Relaxed structures from a DFT study of In on P's site at the P core of the perfect 60° dislocation in InP (F-43m)

They can include metastable forms and reference structures, such as a clean host or a free molecule. Learned potentials proposed many of the starting structures, and made any amorphous part.

The host alone in the dipole's cell (288 In and 288 P atoms), relaxed in r2SCAN:
576
Lattice="19.6787 -20.5315 -0.9592 23.5939 20.5315 0.4259 0 0 16.707" pbc="T T T"
P 23.934 -3.848 -0.062
In 19.052 -2.975 -0.067
In 26.344 -2.99 -0.056
P 16.712 -3.882 0.04
P 21.713 -7.257 0.124
P 29.091 -7.19 0.137
In 24.118 -6.409 0.091
P 31.575 -3.568 0.092
P 21.515 -17.534 0.212
In 23.974 -16.658 0.204
P 24.138 -14.091 0.224
In 26.584 -13.258 0.229
P 26.643 -10.671 0.192
In 21.779 -9.817 0.201
In 29.079 -9.805 0.216
In 16.909 -6.419 0.208
In 31.517 -6.226 0.192
P 11.419 -0.63 0.238
In 16.809 -16.681 0.272
P 16.951 -14.127 0.339
In 19.346 -13.241 0.264
P 19.38 -10.685 0.262
In 14.625 -9.847 0.399
P 14.553 -7.318 0.41
In 34.202 -2.892 0.41
P 12.246 -10.711 0.537
In 12.061 -3.083 0.456
In 9.827 -6.615 0.644
P 42.136 -0.466 0.586
In 37.471 0.437 0.618
P 34.998 -0.415 0.697
P 7.411 -7.33 0.768
P 9.802 -4.127 0.803
P 38.003 2.957 0.772
In 5.354 -2.933 0.933
In 33.45 4.068 0.943
In 35.86 7.305 0.892
P 33.443 6.573 1.004
P 6.036 -0.448 1.143
In 1.316 0.466 1.107
P 31.092 3.186 1.07
In 31.018 10.686 1.108
In 8.569 0.385 1.165
P 9.212 2.898 1.194
In 28.661 7.354 1.176
P 28.62 9.877 1.209
In 11.794 3.605 1.277
P 11.773 6.253 1.254
P 26.312 6.423 1.304
In 14.188 7.208 1.319
P 14.208 9.825 1.256
P 21.486 9.811 1.342
In 16.644 10.671 1.324
In 23.883 10.692 1.308
P 23.95 13.248 1.347
P 16.725 13.256 1.327
In 26.344 14.151 1.299
P 16.856 2.954 1.441
In 26.447 3.878 1.356
P 19.115 6.388 1.381
In 21.519 7.25 1.369
In 19.172 14.092 1.368
P 19.399 16.655 1.436
P 26.542 16.7 1.396
In 21.858 17.546 1.44
P 14.921 -0.557 1.465
P 24.107 2.959 1.467
In 19.262 3.822 1.47
In 17.262 0.402 1.63
P 22.162 -0.464 1.721
P 29.321 -0.42 1.713
In 24.525 0.426 1.709
P 20.283 -3.851 2.042
In 22.664 -2.99 2.001
In 31.422 0.859 2.02
P 27.68 -3.804 2.069
In 15.501 -3.006 2.11
In 30.12 -2.895 2.118
P 25.375 -7.245 2.191
In 20.489 -6.401 2.207
In 27.797 -6.382 2.208
In 20.356 -16.66 2.306
P 20.524 -14.102 2.347
In 22.941 -13.233 2.313
P 22.992 -10.667 2.29
P 30.278 -10.725 2.317
In 25.414 -9.819 2.273
P 18.111 -7.276 2.296
P 32.73 -7.162 2.304
P 17.936 -17.571 2.351
In 15.807 -13.235 2.438
In 18.191 -9.823 2.355
P 15.809 -10.697 2.476
In 13.363 -6.479 2.512
In 35.202 -6.39 2.453
P 13.221 -3.959 2.522
P 35.39 -3.81 2.506
In 11.051 -9.908 2.642
In 37.908 -2.993 2.569
P 11.016 -7.401 2.714
P 38.562 -0.486 2.7
In 41.015 0.432 2.68
In 34.046 0.683 2.827
In 6.285 -6.441 2.875
In 8.773 -3.175 2.92
In 36.951 3.921 2.873
P 6.371 -3.907 3.002
P 34.558 3.164 3.01
P 37.014 6.448 2.965
In 32.26 7.377 3.108
P 2.443 -0.428 3.192
In 4.913 0.463 3.226
In 29.917 4.05 3.171
P 32.22 9.888 3.18
P 9.522 -0.733 3.284
P 5.478 2.993 3.251
In 7.989 3.796 3.278
P 8.104 6.381 3.281
P 29.869 6.557 3.251
In 10.569 7.185 3.33
In 13.004 10.743 3.33
In 27.445 10.727 3.31
In 13.556 0.256 3.428
P 13.137 2.839 3.387
P 15.451 6.369 3.424
In 25.113 7.28 3.396
P 17.861 9.809 3.418
P 25.068 9.83 3.389
In 20.282 10.665 3.431
P 27.481 13.264 3.374
In 22.779 14.112 3.443
P 27.647 3.011 3.45
In 15.553 3.78 3.498
In 22.895 3.84 3.543
P 22.735 6.395 3.46
In 17.873 7.232 3.46
P 20.362 13.231 3.453
P 23.007 16.669 3.52
In 25.428 17.589 3.496
P 20.516 2.966 3.577
P 18.542 -0.459 3.761
P 25.76 -0.472 3.832
In 20.914 0.423 3.774
In 28.077 0.499 3.763
P 23.934 -3.848 4.115
In 19.052 -2.975 4.11
In 26.344 -2.99 4.121
P 16.712 -3.882 4.217
P 21.713 -7.257 4.301
P 29.091 -7.19 4.314
In 24.118 -6.409 4.268
P 31.575 -3.568 4.269
P 21.516 -17.534 4.389
In 16.809 -16.681 4.449
In 23.974 -16.658 4.381
P 24.138 -14.091 4.401
In 26.584 -13.258 4.406
In 19.346 -13.241 4.441
P 19.38 -10.685 4.439
P 26.644 -10.671 4.368
In 21.779 -9.817 4.377
In 29.079 -9.805 4.393
In 16.909 -6.419 4.385
In 31.517 -6.226 4.369
P 11.419 -0.63 4.415
P 16.951 -14.127 4.516
In 14.625 -9.847 4.576
P 14.553 -7.318 4.587
In 12.061 -3.083 4.632
In 34.202 -2.892 4.587
P 12.246 -10.711 4.714
In 9.827 -6.615 4.82
P 42.137 -0.467 4.762
In 37.47 0.437 4.795
P 7.411 -7.33 4.945
P 34.997 -0.414 4.874
P 38.002 2.957 4.948
P 9.802 -4.127 4.98
In 5.354 -2.933 5.11
In 33.45 4.067 5.12
In 35.86 7.305 5.069
P 31.093 3.185 5.247
P 33.443 6.573 5.181
P 6.036 -0.448 5.319
In 8.569 0.385 5.341
In 1.316 0.466 5.284
In 31.017 10.686 5.285
P 9.212 2.898 5.371
P 11.773 6.253 5.431
In 28.661 7.354 5.353
P 14.208 9.825 5.433
P 28.62 9.877 5.385
In 11.794 3.605 5.454
In 26.447 3.878 5.533
P 26.312 6.423 5.48
In 14.188 7.208 5.496
In 21.519 7.25 5.545
P 21.486 9.811 5.518
In 16.644 10.671 5.501
In 23.883 10.692 5.484
P 23.95 13.248 5.523
P 16.725 13.256 5.504
In 19.172 14.092 5.544
In 26.344 14.151 5.476
P 14.921 -0.557 5.642
P 16.856 2.954 5.618
P 24.107 2.959 5.644
In 19.263 3.823 5.647
P 19.115 6.388 5.557
P 19.4 16.655 5.613
P 26.542 16.7 5.573
In 21.858 17.546 5.616
In 17.262 0.402 5.807
P 22.162 -0.464 5.897
P 29.321 -0.42 5.89
In 24.525 0.426 5.886
P 20.283 -3.851 6.218
P 27.68 -3.804 6.245
In 22.664 -2.99 6.178
In 31.421 0.86 6.201
In 15.501 -3.006 6.287
In 30.12 -2.895 6.295
In 25.414 -9.819 6.45
P 25.375 -7.245 6.368
In 20.489 -6.401 6.383
In 27.797 -6.382 6.385
P 17.936 -17.571 6.528
In 20.356 -16.66 6.483
P 20.524 -14.102 6.523
In 22.941 -13.233 6.49
P 22.992 -10.667 6.467
P 30.278 -10.725 6.494
In 18.191 -9.823 6.531
P 18.111 -7.276 6.473
P 32.73 -7.162 6.481
In 15.807 -13.235 6.615
In 35.202 -6.39 6.63
P 15.809 -10.697 6.652
In 13.363 -6.479 6.689
P 13.221 -3.959 6.699
P 35.39 -3.81 6.682
In 37.908 -2.993 6.746
In 11.051 -9.908 6.818
P 11.016 -7.401 6.89
P 38.562 -0.486 6.876
In 41.015 0.432 6.857
In 34.047 0.683 7.005
In 6.285 -6.441 7.052
In 8.773 -3.175 7.097
In 36.951 3.922 7.05
P 37.014 6.448 7.142
P 6.371 -3.907 7.179
P 34.558 3.164 7.186
In 29.917 4.05 7.347
In 32.26 7.377 7.285
P 2.443 -0.428 7.369
In 4.913 0.463 7.403
P 5.478 2.993 7.428
P 29.869 6.558 7.428
P 32.22 9.888 7.357
P 9.522 -0.733 7.461
In 7.989 3.796 7.454
P 8.104 6.381 7.458
In 10.569 7.185 7.507
In 13.004 10.743 7.506
In 27.445 10.727 7.487
In 13.556 0.256 7.605
P 13.137 2.839 7.564
P 27.647 3.011 7.627
P 15.451 6.369 7.6
P 22.735 6.395 7.636
In 17.873 7.232 7.637
In 25.113 7.28 7.573
P 17.861 9.809 7.595
P 25.068 9.83 7.566
In 20.282 10.665 7.608
P 20.362 13.231 7.63
P 27.481 13.264 7.551
In 22.779 14.112 7.62
In 15.553 3.78 7.675
In 22.895 3.84 7.72
P 23.007 16.669 7.697
In 25.428 17.589 7.672
P 20.516 2.966 7.754
P 18.542 -0.459 7.938
In 28.076 0.499 7.939
P 25.76 -0.472 8.009
In 20.914 0.423 7.95
P 23.934 -3.848 8.292
In 19.052 -2.975 8.286
In 26.344 -2.99 8.298
In 24.118 -6.409 8.445
P 16.712 -3.882 8.393
P 31.575 -3.568 8.446
P 26.644 -10.671 8.545
P 21.713 -7.257 8.478
P 29.091 -7.19 8.491
In 31.517 -6.226 8.545
P 21.515 -17.534 8.566
In 16.809 -16.681 8.626
In 23.974 -16.658 8.558
P 24.138 -14.091 8.578
In 26.584 -13.258 8.582
In 19.346 -13.241 8.617
P 19.38 -10.685 8.616
In 21.779 -9.817 8.554
In 29.079 -9.805 8.569
In 16.909 -6.419 8.561
P 11.419 -0.63 8.592
P 16.951 -14.127 8.693
In 14.625 -9.847 8.753
P 14.553 -7.318 8.764
In 12.061 -3.083 8.809
In 34.202 -2.892 8.763
P 12.246 -10.711 8.89
P 42.136 -0.466 8.939
In 9.827 -6.615 8.997
In 37.471 0.437 8.971
P 7.411 -7.33 9.122
P 34.999 -0.415 9.05
P 38.003 2.957 9.125
P 9.802 -4.127 9.156
In 35.86 7.305 9.245
In 5.354 -2.933 9.286
In 33.45 4.068 9.297
P 31.092 3.186 9.423
P 33.443 6.573 9.357
P 6.036 -0.448 9.496
In 8.569 0.384 9.518
In 1.316 0.465 9.461
P 9.212 2.898 9.547
In 28.661 7.354 9.53
In 31.018 10.686 9.462
In 11.794 3.605 9.63
P 11.773 6.253 9.608
P 14.208 9.825 9.61
P 28.62 9.877 9.562
In 26.447 3.878 9.71
P 19.115 6.388 9.734
P 26.312 6.423 9.657
In 14.188 7.208 9.672
In 21.519 7.25 9.722
P 21.486 9.811 9.695
In 16.644 10.671 9.678
In 23.883 10.692 9.661
P 23.95 13.248 9.7
P 16.725 13.256 9.681
In 19.172 14.092 9.721
In 26.344 14.151 9.652
P 26.542 16.7 9.749
P 14.921 -0.557 9.819
P 16.856 2.954 9.795
P 24.107 2.959 9.821
In 19.263 3.822 9.824
P 19.399 16.655 9.79
In 21.858 17.546 9.793
In 17.262 0.402 9.983
P 22.162 -0.464 10.074
P 29.32 -0.42 10.066
In 24.525 0.426 10.063
P 20.283 -3.851 10.395
P 27.68 -3.804 10.422
In 22.664 -2.99 10.355
In 31.422 0.859 10.372
P 25.375 -7.245 10.545
In 15.501 -3.006 10.463
In 30.12 -2.895 10.471
P 22.992 -10.667 10.644
In 25.414 -9.819 10.626
P 18.111 -7.276 10.65
In 20.489 -6.401 10.56
In 27.797 -6.382 10.562
P 17.936 -17.571 10.705
In 20.356 -16.66 10.659
P 20.524 -14.102 10.7
In 22.941 -13.233 10.667
P 30.278 -10.725 10.671
In 18.191 -9.823 10.708
P 32.73 -7.162 10.658
In 15.807 -13.235 10.792
P 15.809 -10.697 10.829
In 35.202 -6.39 10.807
In 13.363 -6.479 10.866
P 13.221 -3.959 10.876
P 35.39 -3.81 10.859
In 37.908 -2.993 10.923
In 11.051 -9.908 10.995
In 41.015 0.432 11.034
P 11.016 -7.401 11.067
P 38.562 -0.486 11.053
In 6.285 -6.441 11.228
In 34.046 0.682 11.179
In 36.951 3.921 11.227
In 8.773 -3.175 11.273
P 37.014 6.448 11.319
P 6.371 -3.907 11.356
P 34.558 3.163 11.363
P 2.443 -0.428 11.546
In 29.917 4.05 11.525
In 32.26 7.377 11.462
P 32.22 9.888 11.534
P 9.522 -0.733 11.638
In 4.913 0.463 11.58
P 5.478 2.993 11.604
In 7.989 3.796 11.631
P 8.104 6.381 11.635
P 29.869 6.557 11.605
P 13.137 2.839 11.741
In 10.569 7.185 11.684
In 25.113 7.28 11.749
P 25.068 9.83 11.743
In 13.004 10.743 11.683
In 27.445 10.727 11.663
P 27.481 13.264 11.728
In 13.556 0.256 11.782
P 27.647 3.011 11.804
P 15.451 6.369 11.777
P 22.735 6.395 11.813
In 17.873 7.232 11.813
P 17.861 9.809 11.772
In 20.282 10.665 11.785
P 20.362 13.231 11.806
In 22.779 14.112 11.797
In 25.428 17.589 11.849
P 20.516 2.966 11.931
In 15.553 3.78 11.852
In 22.895 3.84 11.897
P 23.007 16.669 11.874
P 18.542 -0.459 12.115
In 20.914 0.423 12.127
In 28.077 0.5 12.117
P 25.76 -0.472 12.186
P 23.934 -3.848 12.469
In 19.052 -2.975 12.463
In 26.344 -2.99 12.474
In 24.118 -6.409 12.621
P 16.712 -3.882 12.57
P 31.575 -3.568 12.623
P 21.516 -17.534 12.742
In 23.974 -16.658 12.735
P 26.644 -10.671 12.722
In 21.779 -9.817 12.731
In 29.079 -9.805 12.746
P 21.713 -7.257 12.655
P 29.091 -7.19 12.668
In 16.909 -6.419 12.738
In 31.517 -6.226 12.722
In 16.809 -16.681 12.802
P 24.138 -14.091 12.755
In 26.584 -13.258 12.759
In 19.346 -13.241 12.794
P 19.38 -10.685 12.792
P 11.419 -0.63 12.768
P 16.951 -14.127 12.869
In 14.625 -9.847 12.929
P 14.553 -7.318 12.941
In 34.202 -2.892 12.94
In 12.062 -3.083 12.986
P 12.246 -10.711 13.067
P 42.136 -0.466 13.116
In 37.469 0.437 13.148
In 9.827 -6.615 13.174
P 34.996 -0.414 13.227
P 7.411 -7.33 13.299
P 9.802 -4.127 13.333
P 38.002 2.957 13.302
In 35.86 7.305 13.422
In 5.354 -2.933 13.463
In 33.45 4.067 13.473
P 33.443 6.573 13.534
In 1.316 0.466 13.638
P 31.093 3.185 13.6
In 31.018 10.686 13.639
P 6.036 -0.448 13.673
In 8.569 0.385 13.695
P 9.212 2.898 13.724
In 28.661 7.354 13.707
P 28.62 9.877 13.739
In 11.794 3.605 13.807
P 11.773 6.253 13.785
P 26.312 6.423 13.834
In 14.188 7.208 13.849
P 14.208 9.825 13.786
In 23.883 10.692 13.838
In 26.344 14.151 13.829
In 26.447 3.878 13.887
P 19.115 6.388 13.911
In 21.519 7.25 13.899
P 21.486 9.811 13.872
In 16.644 10.671 13.854
P 23.95 13.248 13.877
P 16.725 13.256 13.858
In 19.172 14.092 13.898
P 26.542 16.7 13.926
P 14.921 -0.557 13.995
P 16.856 2.954 13.972
P 24.107 2.959 13.997
In 19.263 3.822 14.001
P 19.399 16.655 13.966
In 21.858 17.546 13.97
P 29.321 -0.42 14.243
In 17.262 0.402 14.16
In 24.525 0.426 14.239
P 22.162 -0.464 14.251
In 22.664 -2.99 14.531
P 20.283 -3.851 14.572
P 27.68 -3.804 14.599
In 15.501 -3.006 14.64
In 30.12 -2.895 14.648
In 31.421 0.86 14.555
P 25.375 -7.245 14.722
In 20.489 -6.401 14.737
In 27.797 -6.382 14.739
In 20.356 -16.66 14.836
In 22.941 -13.233 14.843
P 22.992 -10.667 14.821
P 30.278 -10.725 14.847
In 25.414 -9.819 14.803
P 18.111 -7.276 14.827
P 32.73 -7.162 14.834
P 17.936 -17.571 14.882
P 20.524 -14.102 14.877
In 18.191 -9.823 14.885
In 15.807 -13.235 14.968
P 15.809 -10.697 15.006
In 13.363 -6.479 15.043
In 35.202 -6.39 14.983
P 35.39 -3.81 15.036
P 13.221 -3.959 15.052
In 37.908 -2.993 15.099
In 11.051 -9.908 15.172
P 11.016 -7.401 15.244
P 38.562 -0.486 15.229
In 41.015 0.432 15.21
In 6.285 -6.441 15.405
In 34.047 0.683 15.359
In 36.951 3.922 15.404
P 6.371 -3.907 15.533
In 8.773 -3.175 15.45
P 34.558 3.164 15.54
P 37.014 6.448 15.495
In 32.26 7.377 15.639
P 2.443 -0.428 15.723
In 29.917 4.05 15.701
P 32.22 9.888 15.711
P 9.522 -0.733 15.815
In 4.913 0.463 15.756
P 5.478 2.993 15.781
In 7.989 3.796 15.808
P 8.104 6.381 15.812
P 29.869 6.558 15.781
In 27.445 10.727 15.84
P 13.137 2.839 15.918
In 10.569 7.185 15.86
In 25.114 7.28 15.926
P 17.861 9.809 15.948
P 25.068 9.83 15.92
In 13.004 10.743 15.86
P 27.481 13.264 15.905
In 13.556 0.256 15.958
P 27.647 3.011 15.981
In 15.553 3.78 16.028
P 15.451 6.369 15.954
P 22.735 6.395 15.99
In 17.873 7.232 15.99
In 20.282 10.665 15.961
P 20.362 13.231 15.983
In 22.779 14.112 15.973
In 25.428 17.589 16.026
P 20.516 2.966 16.108
In 22.895 3.84 16.074
P 23.007 16.669 16.051
P 18.542 -0.459 16.291
In 20.914 0.423 16.304
In 28.076 0.499 16.293
P 25.76 -0.472 16.363
